Relaxed surfaces of Rb2BrCl5 (Pmn21)

Miller indices refer to the conventional cell with roughly a = 5.9 Å, b = 9.4 Å, c = 8.5 Å. A slab's termination, or an adsorbate's site, needn't be the most stable one. Unless it was free, the lattice is the bulk crystal's, which may come from another functional.

A (100) slab (4 Br, 20 Cl and 8 Rb atoms), relaxed in r2SCAN+rVV10:
32
Lattice="8.5235 0 0 0 9.3507 0 0 0 24.7981" pbc="T T F"
Br 3.885 8.268 7.845
Cl 5.463 0.819 7.875
Cl 1.858 1.862 7.95
Cl 0.401 3.56 7.922
Cl 7.391 5.403 7.886
Cl 2.341 6.476 7.862
Rb 4.508 3.987 8.042
Rb 8.29 8.577 7.951
Rb 3.913 0.759 10.856
Br 8.021 1.16 10.928
Cl 6.495 2.927 10.926
Rb 0.302 5.32 10.86
Cl 4.748 5.893 10.94
Cl 6.169 7.559 10.917
Cl 1.077 8.568 10.937
Cl 3.191 3.985 10.974
Cl 7.453 5.366 13.824
Cl 5.339 0.783 13.861
Cl 1.907 1.791 13.881
Cl 0.487 3.457 13.858
Rb 4.563 4.03 13.938
Cl 2.233 6.424 13.872
Br 3.759 8.19 13.87
Rb 8.175 8.591 13.942
Rb 4.028 0.773 16.848
Rb 0.246 5.363 16.756
Cl 6.12 7.488 16.848
Cl 6.602 2.875 16.936
Cl 3.129 3.947 16.912
Cl 4.663 5.791 16.876
Cl 1.201 8.532 16.923
Br 8.146 1.083 16.953

A (010) slab (4 Br, 20 Cl and 8 Rb atoms), relaxed in r2SCAN+rVV10 with the first 18 atoms held:
32
Lattice="5.9321 0 0 0 8.5235 0 0 0 35.7479" pbc="T T F"
Cl 0 2.256 12.577
Cl 2.966 6.178 13.723
Br 0 3.781 14.346
Cl 2.966 1.09 14.732
Rb 0 8.17 14.732
Rb 2.966 3.909 16.292
Cl 0 5.352 16.292
Br 2.966 8.042 16.678
Cl 0 1.916 17.301
Cl 2.966 6.517 18.447
Cl 0 0.495 18.976
Cl 2.966 3.209 19.498
Rb 0 4.586 19.536
Rb 2.966 0.324 20.839
Cl 0 7.471 20.876
Cl 2.966 4.756 21.399
Cl 0 2.256 21.928
Cl 2.966 6.178 23.074
Cl 0 2.001 7.915
Cl 0 0.615 9.53
Cl 2.966 3.342 10.057
Rb 0 4.517 10.23
Rb 2.966 0.419 11.51
Cl 0 7.478 11.467
Cl 2.966 4.796 11.971
Br 0 3.767 23.734
Rb 0 8.115 24.058
Cl 2.966 1.08 24.178
Rb 2.966 4.033 25.63
Cl 0 5.29 25.68
Br 2.966 7.95 26.158
Cl 2.966 6.473 27.906

A (101) slab (6 Br, 30 Cl and 12 Rb atoms), relaxed in r2SCAN+rVV10 with the first 20 atoms held:
48
Lattice="9.3507 0 0 0 10.3846 0 0 0 30.3129" pbc="T T F"
Cl 7.562 3.62 12.625
Cl 1.789 8.812 12.625
Cl 2.935 3.341 12.819
Cl 6.416 8.533 12.819
Br 1.166 2.089 13.69
Br 8.184 7.282 13.69
Rb 5.327 1.428 14.15
Rb 4.024 6.621 14.15
Cl 8.57 0.799 14.588
Cl 0.78 5.992 14.588
Cl 5.364 4.253 15.798
Cl 3.986 9.445 15.798
Rb 8.571 3.678 16.198
Rb 0.78 8.871 16.198
Cl 3.464 2.983 16.682
Cl 5.886 8.175 16.682
Cl 1.789 1.816 17.494
Cl 7.562 7.008 17.494
Cl 6.416 1.537 17.688
Cl 2.935 6.73 17.688
Cl 6.104 5.13 7.97
Cl 3.247 10.323 7.97
Br 8.004 3.983 8.753
Br 1.346 9.175 8.753
Rb 3.915 3.041 9.328
Rb 5.436 8.233 9.328
Cl 0.677 2.802 9.589
Cl 8.674 7.995 9.589
Cl 5.447 0.781 10.937
Cl 3.904 5.973 10.937
Rb 8.693 0.374 11.279
Rb 0.657 5.567 11.279
Cl 5.856 4.74 11.822
Cl 3.494 9.932 11.822
Br 8.221 0.351 18.562
Br 1.129 5.543 18.562
Rb 5.184 4.659 19.054
Rb 4.167 9.852 19.054
Cl 8.478 4.306 19.476
Cl 0.872 9.499 19.476
Cl 4.039 2.184 20.802
Cl 5.312 7.376 20.802
Rb 0.834 2.096 21.035
Rb 8.516 7.288 21.035
Cl 6.023 1.068 21.571
Cl 3.327 6.26 21.571
Cl 7.849 0.036 22.305
Cl 1.502 5.228 22.305

A (001) slab (4 Br, 20 Cl and 8 Rb atoms), relaxed in r2SCAN+rVV10 with the first 14 atoms held:
32
Lattice="5.9321 0 0 0 9.3507 0 0 0 32.6075" pbc="T T F"
Cl 0 3.986 13.165
Br 2.966 8.184 13.737
Rb 0 0.78 13.865
Rb 2.966 4.024 14.542
Cl 0 5.886 14.713
Cl 2.966 0.78 15.308
Cl 0 7.562 16.134
Cl 0 2.935 16.474
Cl 2.966 5.364 17.427
Br 0 1.166 17.999
Rb 2.966 8.571 18.127
Rb 0 5.327 18.804
Cl 2.966 3.464 18.975
Cl 0 8.57 19.57
Cl 0 2.919 7.904
Cl 2.966 5.434 8.828
Br 0 1.189 9.379
Rb 2.966 8.715 9.818
Rb 0 5.264 10.283
Cl 2.966 3.634 10.356
Cl 0 8.499 10.996
Cl 2.966 1.937 11.869
Cl 2.966 6.404 12.229
Cl 2.966 1.786 20.393
Cl 2.966 6.522 20.742
Cl 0 3.899 21.757
Br 2.966 8.296 22.31
Rb 0 0.734 22.354
Rb 2.966 4.142 22.901
Cl 0 5.918 23.331
Cl 2.966 0.864 23.872
Cl 0 7.561 24.677

A (110) slab (6 Br, 30 Cl and 12 Rb atoms), relaxed in r2SCAN+rVV10 with the first 24 atoms held:
48
Lattice="8.5235 0 0 0 11.0736 0 0 0 31.5155" pbc="T T F"
Rb 0.324 6.087 12.35
Cl 5.352 0.659 12.419
Cl 4.756 6.559 12.65
Cl 1.916 1.51 12.959
Cl 6.178 7.974 13.547
Cl 0.495 2.925 13.857
Cl 1.09 8.826 14.087
Rb 4.586 3.398 14.157
Cl 7.471 4.53 14.875
Rb 3.909 10.143 14.923
Br 8.042 10.469 15.13
Cl 2.256 5.417 15.438
Cl 6.517 0.89 16.078
Br 3.781 6.911 16.385
Cl 3.209 1.777 16.641
Rb 8.17 7.237 16.592
Rb 0.324 2.909 17.359
Cl 5.352 8.555 17.428
Cl 4.756 3.382 17.659
Cl 1.916 9.406 17.968
Cl 6.178 4.797 18.556
Cl 0.495 10.821 18.866
Cl 1.09 5.648 19.097
Rb 4.586 0.22 19.166
Cl 2.175 4.675 8.073
Cl 0.979 0.805 8.942
Cl 0.666 6.087 8.893
Rb 4.648 6.509 9.275
Cl 7.574 7.645 9.766
Br 7.999 2.432 9.876
Rb 3.637 2.26 10.034
Cl 2.339 8.544 10.4
Cl 6.434 4.013 10.852
Br 3.82 10.054 11.36
Rb 8.215 10.38 11.515
Cl 3.185 4.965 11.696
Cl 7.447 1.342 19.819
Rb 3.953 7 20.001
Br 8.082 7.326 20.156
Cl 2.172 2.294 20.664
Cl 6.601 8.837 21.116
Rb 7.899 4.047 21.481
Br 3.737 3.875 21.64
Cl 3.312 9.735 21.749
Rb 0.386 10.872 22.241
Cl 4.928 0.22 22.623
Cl 5.241 5.502 22.574
Cl 6.437 1.632 23.443

A (120) slab (6 Br, 30 Cl and 12 Rb atoms), relaxed in r2SCAN+rVV10 with the first 16 atoms held:
48
Lattice="8.5235 0 0 0 15.1061 0 0 0 26.3058" pbc="T T F"
Cl 1.09 12.293 11.622
Cl 3.209 4.797 11.694
Cl 1.916 1.107 11.804
Cl 2.256 8.63 11.766
Rb 0.324 5.627 12.746
Rb 3.909 13.259 12.847
Cl 0.495 2.144 13.12
Cl 4.756 5.973 13.186
Br 3.781 9.725 13.155
Br 8.042 13.498 13.151
Rb 8.17 9.964 13.459
Rb 4.586 2.491 13.559
Cl 6.178 7.01 14.502
Cl 6.517 14.593 14.54
Cl 7.471 3.321 14.612
Cl 5.352 10.93 14.684
Cl 0.913 1.73 7.789
Cl 3.47 9.318 7.852
Cl 2.124 5.682 8.141
Cl 2.058 13.121 8.063
Rb 3.608 2.765 9.235
Br 7.962 2.987 9.221
Rb 0.64 10.221 9.169
Cl 4.859 10.498 9.251
Cl 0.694 6.71 9.404
Br 3.579 14.256 9.401
Rb 8.15 14.634 9.825
Rb 4.62 7.169 9.972
Cl 6.311 11.652 10.649
Cl 6.422 4.169 10.663
Cl 7.59 7.94 10.83
Cl 5.204 0.433 10.862
Cl 0.942 7.685 15.444
Cl 3.328 0.177 15.476
Cl 2.16 3.948 15.643
Cl 2.049 11.572 15.656
Rb 0.359 0.948 16.334
Rb 3.888 8.59 16.481
Cl 4.956 1.408 16.902
Br 7.841 8.968 16.905
Br 3.7 5.13 17.085
Rb 7.87 5.352 17.071
Cl 0.598 12.726 17.055
Rb 4.902 13.002 17.137
Cl 6.386 2.436 18.165
Cl 6.32 10.103 18.243
Cl 5.175 6.387 18.516
Cl 7.732 13.906 18.454

A (102) slab (8 Br, 40 Cl and 16 Rb atoms), relaxed in r2SCAN+rVV10 with the first 38 atoms held:
64
Lattice="9.3507 0 0 0 14.6085 0 0 0 32.9299" pbc="T T F"
Br 8.184 7.585 12.65
Rb 8.571 0.206 12.754
Cl 7.562 3.778 12.866
Cl 2.935 3.579 13.142
Rb 4.024 7.115 13.304
Cl 3.464 14.32 13.442
Cl 0.78 6.668 13.926
Cl 3.986 10.327 13.916
Br 1.166 2.69 14.38
Rb 0.78 9.919 14.484
Cl 1.789 13.491 14.596
Cl 6.416 13.292 14.872
Rb 5.327 2.22 15.034
Cl 5.886 9.424 15.173
Cl 5.364 5.432 15.646
Cl 8.57 1.773 15.657
Br 8.184 12.403 16.111
Rb 8.571 5.024 16.215
Cl 7.562 8.595 16.327
Cl 2.935 8.397 16.603
Rb 4.024 11.933 16.765
Cl 3.464 4.529 16.903
Cl 3.986 0.537 17.377
Cl 0.78 11.486 17.387
Br 1.166 7.507 17.841
Rb 0.78 0.128 17.945
Cl 1.789 3.7 18.058
Cl 6.416 3.502 18.333
Rb 5.327 7.037 18.496
Cl 5.886 14.242 18.634
Cl 8.57 6.59 19.118
Cl 5.364 10.25 19.108
Br 8.184 2.612 19.572
Rb 8.571 9.841 19.676
Cl 7.562 13.413 19.788
Cl 2.935 13.215 20.064
Rb 4.024 2.142 20.226
Cl 3.464 9.347 20.365
Cl 6.288 3.197 7.912
Br 8.119 2.506 9.146
Cl 3.238 13.285 9.71
Rb 3.947 2.132 9.895
Cl 0.814 1.816 10.474
Cl 3.956 5.446 10.452
Br 1.374 12.463 10.878
Rb 0.623 4.937 11.065
Cl 6.41 8.478 11.436
Rb 5.515 11.901 11.635
Cl 5.805 4.593 11.683
Cl 8.721 11.619 12.107
Cl 5.404 0.561 12.204
Cl 0.835 1.765 20.846
Cl 4.099 5.312 20.955
Rb 0.913 5.064 21.327
Br 1.099 12.361 21.3
Cl 1.785 8.538 21.5
Rb 5.184 11.964 21.932
Cl 6.06 4.463 22.097
Cl 5.411 0.458 22.581
Cl 8.498 11.488 22.558
Rb 8.528 0.229 23.07
Cl 7.836 3.702 23.168
Cl 3.393 14.304 23.801
Cl 1.66 13.605 24.897
